Relaxed point defects in BaMg2Sb2 (P-3m1)

Each is one defect in a periodic cell, named by the atoms that it adds and removes. Nearby atoms may have rearranged, and its site needn't be the most stable one. Unless it was free, the lattice is the bulk crystal's, which may come from another functional.

One Mg vacancy (Ba19Mg37Sb38, charge -2), relaxed in r2SCAN:
94
Lattice="11.9802 -4.1501 -8.1887 -2.396 12.4502 -8.1887 14.3763 0 8.1887" pbc="T T T"
Sb 11.976 6.946 -14.159
Mg 9.581 5.559 -13.298
Mg 9.588 2.784 -11.288
Mg 12.029 6.948 -11.258
Mg 16.776 6.921 -11.29
Mg 7.151 6.953 -11.255
Sb 11.981 1.387 -10.428
Sb 9.592 5.54 -10.413
Sb 14.402 5.5 -10.409
Sb 7.122 9.648 -10.373
Sb 2.362 9.697 -10.412
Ba 9.586 8.363 -8.303
Ba 11.983 -4.133 -8.188
Ba 9.592 -0.002 -8.187
Ba 14.366 -0.002 -8.187
Ba 7.207 4.15 -8.199
Ba 11.978 4.139 -8.184
Ba 16.764 4.137 -8.186
Ba 4.783 8.305 -8.22
Ba 14.386 8.293 -8.215
Ba 19.194 8.317 -8.177
Sb 11.977 -1.377 -6.145
Sb 16.746 -1.393 -5.974
Sb 4.789 2.772 -6.002
Sb 9.599 2.758 -5.972
Sb 14.354 2.758 -5.972
Sb 19.165 2.764 -5.991
Sb 2.384 6.914 -5.996
Sb 7.187 6.928 -6.004
Sb 11.968 6.918 -5.997
Sb 16.783 6.92 -5.982
Sb 21.565 6.948 -5.968
Sb 4.787 11.076 -5.996
Sb 9.572 11.065 -5.994
Mg 7.199 1.379 -5.116
Mg 16.751 1.372 -5.114
Mg 21.561 1.378 -5.125
Mg 4.793 5.539 -5.128
Mg 9.573 5.53 -5.121
Mg 14.374 5.529 -5.116
Mg 19.184 5.535 -5.109
Mg 2.383 9.69 -5.117
Mg 7.18 9.691 -5.13
Mg 11.967 9.683 -5.134
Mg 16.77 9.703 -5.119
Mg 9.719 -2.679 -5.008
Mg 14.231 -2.682 -5.008
Mg 11.976 1.225 -5.008
Mg 7.197 -1.429 -3.071
Mg 16.771 -1.441 -3.073
Mg 21.584 -1.385 -3.111
Mg 19.156 2.75 -3.095
Mg 4.806 2.762 -3.106
Mg 9.635 2.796 -3.071
Mg 14.329 2.792 -3.071
Mg 2.402 6.906 -3.103
Mg 7.185 6.936 -3.107
Mg 11.977 6.93 -3.104
Mg 16.778 6.932 -3.09
Mg 9.581 11.073 -3.108
Mg 14.363 11.074 -3.113
Sb 14.452 -2.811 -2.185
Sb 19.213 -2.769 -2.221
Sb 2.407 1.388 -2.244
Sb 7.195 1.386 -2.231
Sb 16.769 1.37 -2.229
Sb 21.572 1.384 -2.233
Sb 11.981 1.469 -2.185
Sb 4.799 5.529 -2.234
Sb 19.155 5.502 -2.217
Sb 9.566 5.575 -2.22
Sb 14.388 5.575 -2.221
Sb 7.186 9.696 -2.222
Sb 11.973 9.695 -2.234
Ba 9.632 -0.03 -0.116
Ba 14.318 -0.033 -0.118
Ba 4.782 0.015 0.002
Ba 19.176 -0.007 -0.012
Ba 7.176 4.139 -0.011
Ba 16.757 4.138 -0.025
Ba 11.975 4.165 -0.033
Ba 9.584 8.328 -0.002
Ba 14.362 8.33 -0.003
Sb 16.753 -1.378 2.181
Sb 21.578 -1.385 2.216
Sb 9.579 2.761 2.184
Sb 14.365 2.757 2.186
Sb 11.97 6.93 2.2
Mg 7.18 1.393 3.067
Mg 11.972 1.378 3.053
Mg 16.763 1.382 3.054
Mg 14.363 5.527 3.062
Mg 14.383 2.768 5.086
Sb 11.991 1.384 5.949
